Relaxed point defects in BeTe4Zn3 (P3m1)

Each is one defect in a periodic cell, named by the atoms that it adds and removes. Nearby atoms may have rearranged, and its site needn't be the most stable one. Unless it was free, the lattice is the bulk crystal's, which may come from another functional.

One interstitial H atom (Be7HTe28Zn21, charge +1), loosely relaxed in r2SCAN+rVV10:
57
Lattice="-8.4217 -7.2934 0 -10.5271 3.6467 0 0 0 -13.9184" pbc="T T T"
Be -12.628 -4.84 -13.851
Be -8.527 -4.714 -13.858
Be -10.567 -1.223 -13.868
Be -6.292 -1.23 -13.867
Be -2.089 -1.151 -13.851
Be -14.626 -1.074 -13.853
Be -8.418 1.842 -13.717
Te -12.631 -4.846 -11.419
Te -8.432 -4.842 -11.432
Te -14.718 -1.196 -11.429
Te -10.526 -1.213 -11.426
Te -6.302 -1.214 -11.43
Te -2.096 -1.195 -11.419
Te -8.412 2.408 -11.398
Zn -10.528 -6.06 -10.465
Zn -16.838 -2.384 -10.503
Zn -12.621 -2.419 -10.459
Zn -8.41 -2.406 -10.47
Zn -4.197 -2.411 -10.467
Zn -10.547 1.211 -10.451
Zn -6.277 1.208 -10.45
Te -10.532 -6.062 -7.857
Te -16.844 -2.424 -7.881
Te -12.631 -2.424 -7.852
Te -8.421 -2.416 -7.862
Te -4.204 -2.418 -7.858
Te -10.531 1.23 -7.845
Te -6.311 1.226 -7.843
Zn -12.632 -4.857 -6.909
Zn -8.425 -4.856 -6.945
Zn -14.739 -1.21 -6.941
Zn -10.528 -1.214 -6.926
Zn -6.315 -1.219 -6.931
Zn -2.108 -1.201 -6.918
Zn -8.422 2.435 -6.932
Te -12.629 -4.854 -4.286
Te -8.439 -4.838 -4.314
Te -14.713 -1.186 -4.312
Te -10.527 -1.216 -4.301
Te -6.31 -1.214 -4.306
Te -2.093 -1.195 -4.292
Te -8.415 2.43 -4.289
Zn -16.836 -2.41 -3.499
Zn -8.416 -2.405 -3.362
Zn -4.194 -2.399 -3.361
Zn -10.524 1.216 -3.378
Zn -6.304 1.216 -3.379
Zn -10.523 -6.059 -3.343
Zn -12.627 -2.421 -3.349
Te -16.845 -1.978 -0.824
Te -10.524 -6.024 -0.709
Te -12.649 -2.414 -0.715
Te -4.165 -2.352 -0.719
Te -8.442 -2.349 -0.721
Te -10.564 1.193 -0.728
Te -6.275 1.186 -0.727
H -16.846 -3.5 -0.037

One interstitial H atom (Be7HTe28Zn21, charge -1), loosely relaxed in r2SCAN+rVV10:
57
Lattice="-8.4217 -7.2934 0 -10.5271 3.6467 0 0 0 -13.9184" pbc="T T T"
Be -12.649 -4.804 -13.895
Be -8.456 -5.887 -13.597
Be -1.23 -0.619 -13.593
H -8.518 -7.214 -13.064
Te -14.77 -1.238 -11.468
Te -10.566 -1.169 -11.465
Te -6.331 -1.201 -11.496
Te -8.388 2.408 -11.478
Te -12.601 -4.857 -11.442
Te -8.427 -4.852 -11.408
Te -2.121 -1.189 -11.411
Zn -8.446 -2.373 -10.559
Zn -4.251 -2.445 -10.566
Zn -16.861 -2.455 -10.49
Zn -12.647 -2.415 -10.514
Zn -6.291 1.218 -10.511
Zn -10.526 1.262 -10.494
Zn -10.499 -6.071 -10.417
Te -16.857 -2.435 -7.867
Te -12.647 -2.418 -7.89
Te -8.444 -2.437 -7.915
Te -4.223 -2.428 -7.919
Te -10.541 1.225 -7.871
Te -6.324 1.217 -7.889
Te -10.543 -6.072 -7.806
Zn -6.338 -1.231 -6.962
Zn -8.422 -4.856 -6.9
Zn -12.666 -4.847 -6.924
Zn -14.754 -1.211 -6.938
Zn -10.534 -1.221 -6.94
Zn -2.134 -1.24 -6.896
Zn -8.431 2.418 -6.934
Te -12.646 -4.835 -4.313
Te -8.41 -4.798 -4.285
Te -14.751 -1.206 -4.325
Te -10.552 -1.206 -4.327
Te -6.339 -1.205 -4.348
Te -2.169 -1.241 -4.278
Te -8.429 2.43 -4.325
Zn -10.509 -6.067 -3.444
Zn -16.851 -2.426 -3.377
Zn -10.548 1.237 -3.381
Zn -6.313 1.218 -3.367
Zn -4.306 -2.452 -3.267
Zn -12.65 -2.401 -3.341
Zn -8.44 -2.336 -3.273
Te -10.608 -5.978 -0.824
Te -16.782 -2.576 -0.757
Te -10.436 1.247 -0.758
Te -4.359 -2.5 -0.706
Te -12.673 -2.37 -0.723
Te -8.507 -2.325 -0.707
Te -6.226 1.178 -0.745
Be -6.393 -1.278 -0.062
Be -8.29 2.322 -0.053
Be -14.831 -1.206 -0.022
Be -10.531 -1.15 -0.018

One interstitial H atom (Be14HTe56Zn42, atomic moments summing to 0.6 μB), relaxed in r2SCAN+rVV10:
113
Lattice="0 -14.5868 0 -14.738 3.6467 0 -6.3163 -3.6467 -13.9184" pbc="T T T"
Be -14.793 -15.76 -13.896
Be -10.535 -15.77 -13.9
Be -12.677 -12.204 -13.898
Be -8.373 -12.217 -13.896
Be -21.005 -12.122 -13.895
Be -16.856 -12.138 -13.898
Be -18.935 -8.487 -13.905
Be -14.726 -8.512 -13.889
Be -6.32 -8.516 -13.888
Be -16.843 -4.857 -13.903
Be -12.707 -4.717 -13.906
Be -8.362 -4.717 -13.903
Be -18.956 -1.219 -13.904
Be -10.513 -8.904 -13.837
Te -10.529 -15.801 -11.453
Te -18.937 -8.501 -11.454
Te -8.41 -4.856 -11.458
Te -12.637 -4.844 -11.462
Te -18.948 -1.214 -11.45
Te -6.303 -15.803 -11.443
Te -16.848 -12.151 -11.444
Te -12.629 -12.172 -11.446
Te -8.41 -12.18 -11.443
Te -10.517 -8.57 -11.431
Te -14.723 -8.503 -11.44
Te -6.318 -8.514 -11.437
Te -16.846 -4.858 -11.446
Te -14.755 -1.21 -11.446
Zn -10.526 -6.101 -10.567
Zn -18.947 -13.378 -10.483
Zn -14.74 -13.366 -10.5
Zn -10.522 -13.376 -10.491
Zn -6.294 -13.37 -10.497
Zn -8.409 -9.755 -10.471
Zn -16.836 -9.716 -10.503
Zn -12.633 -9.743 -10.475
Zn -18.947 -6.08 -10.49
Zn -14.737 -6.064 -10.497
Zn -6.309 -6.081 -10.496
Zn -16.852 -2.428 -10.481
Zn -12.639 -2.417 -10.5
Zn -8.42 -2.429 -10.507
Te -14.738 -13.377 -7.883
Te -10.532 -13.365 -7.87
Te -6.313 -13.353 -7.883
Te -16.837 -9.712 -7.885
Te -12.642 -9.734 -7.861
Te -8.419 -9.721 -7.858
Te -4.206 -9.726 -7.867
Te -14.726 -6.069 -7.879
Te -10.521 -6.084 -7.922
Te -6.312 -6.067 -7.87
Te -16.863 -2.426 -7.857
Te -12.647 -2.427 -7.879
Te -8.432 -2.428 -7.887
Te -4.213 -2.436 -7.86
Zn -16.834 -12.145 -6.964
Zn -6.329 -1.196 -6.967
Zn -12.644 -12.162 -6.921
Zn -8.426 -12.151 -6.933
Zn -4.205 -12.158 -6.923
Zn -14.736 -8.498 -6.931
Zn -10.54 -8.502 -6.944
Zn -6.311 -8.498 -6.933
Zn -16.835 -4.864 -6.933
Zn -12.609 -4.861 -6.95
Zn -8.431 -4.859 -6.944
Zn -4.223 -4.859 -6.875
Zn -14.75 -1.213 -6.926
Zn -10.542 -1.214 -6.941
Te -6.353 -1.174 -4.351
Te -12.632 -12.137 -4.302
Te -8.429 -12.126 -4.312
Te -4.211 -12.147 -4.302
Te -14.726 -8.485 -4.311
Te -10.526 -8.479 -4.318
Te -6.301 -8.5 -4.31
Te -2.102 -8.506 -4.312
Te -12.623 -4.841 -4.322
Te -8.413 -4.849 -4.314
Te -14.745 -1.207 -4.302
Te -10.531 -1.194 -4.317
Te -2.06 -1.167 -4.35
Te -4.206 -4.819 -4.235
Zn -4.201 -2.323 -3.461
Zn -6.331 -13.342 -3.364
Zn -2.09 -13.337 -3.356
Zn -12.621 -9.702 -3.361
Zn -8.427 -9.695 -3.365
Zn -14.721 -6.058 -3.359
Zn -10.52 -6.05 -3.359
Zn -12.63 -2.413 -3.367
Zn -8.43 -2.416 -3.37
Zn -14.733 1.223 -3.361
Zn -10.528 1.237 -3.364
Zn -4.202 -9.717 -3.347
Zn -6.318 -6.076 -3.348
Zn -2.1 -6.088 -3.342
Te -4.217 -1.871 -0.883
Te -6.372 -13.269 -0.729
Te -2.058 -13.266 -0.725
Te -12.626 -9.724 -0.727
Te -8.465 -9.718 -0.729
Te -4.207 -9.721 -0.719
Te -6.364 -6.179 -0.722
Te -2.039 -6.196 -0.715
Te -14.688 -6.083 -0.728
Te -10.527 -6.058 -0.728
Te -12.628 -2.414 -0.73
Te -8.414 -2.422 -0.736
Te -14.758 1.23 -0.731
Te -10.539 1.217 -0.73
H -4.171 -3.926 -0.465
